Relaxed crystal structures

Sc2BiSb (P4/mmm), relaxed in r2SCAN:
{"group": "P4/mmm", "cell": {"a": 4.205, "c": 5.945}, "sites": [["Sc", "1a", 0, 0, 0], ["Sc", "1d", 0.5, 0.5, 0.5], ["Sb", "1c", 0.5, 0.5, 0], ["Bi", "1b", 0, 0, 0.5]]}

Y2BiSb (P4/mmm), relaxed in r2SCAN:
{"group": "P4/mmm", "cell": {"a": 4.431, "c": 6.265}, "sites": [["Y", "1a", 0, 0, 0], ["Y", "1d", 0.5, 0.5, 0.5], ["Sb", "1c", 0.5, 0.5, 0], ["Bi", "1b", 0, 0, 0.5]]}

CaY4Bi5 (I4/m), relaxed in r2SCAN:
{"group": "I4/m", "cell": {"a": 10.046, "c": 6.351}, "sites": [["Ca", "2a", 0, 0, 0], ["Y", "8h", 0.2021, 0.3983, 0], ["Bi", "2b", 0, 0, 0.5], ["Bi", "8h", 0.305, 0.1011, 0]]}

Y4BiSb3 (Pm-3m), relaxed in r2SCAN:
{"group": "Pm-3m", "cell": {"a": 6.238}, "sites": [["Bi", "1a", 0, 0, 0], ["Sb", "3c", 0, 0.5, 0.5], ["Y", "1b", 0.5, 0.5, 0.5], ["Y", "3d", 0.5, 0, 0]]}

La2BiSb (P4/mmm), relaxed in r2SCAN:
{"group": "P4/mmm", "cell": {"a": 4.676, "c": 6.612}, "sites": [["La", "1a", 0, 0, 0], ["La", "1d", 0.5, 0.5, 0.5], ["Sb", "1c", 0.5, 0.5, 0], ["Bi", "1b", 0, 0, 0.5]]}

Lu4BiSb3 (Pm-3m), relaxed in r2SCAN:
{"group": "Pm-3m", "cell": {"a": 6.108}, "sites": [["Bi", "1a", 0, 0, 0], ["Sb", "3c", 0, 0.5, 0.5], ["Lu", "1b", 0.5, 0.5, 0.5], ["Lu", "3d", 0.5, 0, 0]]}

Er4BiSb3 (Pm-3m), relaxed in r2SCAN:
{"group": "Pm-3m", "cell": {"a": 6.165}, "sites": [["Bi", "1a", 0, 0, 0], ["Sb", "3c", 0, 0.5, 0.5], ["Er", "1b", 0.5, 0.5, 0.5], ["Er", "3d", 0.5, 0, 0]]}

Y5BiSb4 (I4/m), relaxed in r2SCAN:
{"group": "I4/m", "cell": {"a": 9.853, "c": 6.235}, "sites": [["Bi", "2a", 0, 0, 0], ["Sb", "8h", 0.2002, 0.399, 0], ["Y", "2b", 0, 0, 0.5], ["Y", "8h", 0.3032, 0.1008, 0]]}

Y4BiSb3 (R-3m), relaxed in r2SCAN:
{"group": "R-3m", "cell": {"a": 4.411, "c": 43.225}, "sites": [["Bi", "3a", 0, 0, 0], ["Sb", "3b", 0, 0, 0.5], ["Sb", "6c", 0, 0, 0.2493], ["Y", "6c", 0, 0, 0.1254], ["Y", "6c", 0, 0, 0.3762]]}

Y4BiSb3 (P63/mmc), relaxed in r2SCAN:
{"group": "P6_3/mmc", "cell": {"a": 4.402, "c": 29.109}, "sites": [["Sb", "2a", 0, 0, 0], ["Y", "4f", "1/3", "2/3", 0.0613], ["Sb", "4f", "1/3", "2/3", 0.6232], ["Y", "4e", 0, 0, 0.1836], ["Bi", "2c", "1/3", "2/3", 0.25]]}
